Relaxed crystal structures

HgO2 (Pnnm), relaxed in r2SCAN:
{"group": "Pnnm", "cell": {"a": 4.672, "b": 4.777, "c": 4.121}, "sites": [["Hg", "2a", 0, 0, 0], ["O", "4g", 0.1304, 0.4142, 0]]}

PdSe2 (Pnnm), relaxed in r2SCAN:
{"group": "Pnnm", "cell": {"a": 4.622, "b": 8.348, "c": 3.638}, "sites": [["Pd", "2a", 0, 0, 0], ["Se", "4g", 0.1875, 0.4011, 0]]}

OsSe2 (Pnnm), relaxed in r2SCAN:
{"group": "Pnnm", "cell": {"a": 4.892, "b": 5.983, "c": 3.803}, "sites": [["Os", "2a", 0, 0, 0], ["Se", "4g", 0.215, 0.3719, 0]]}
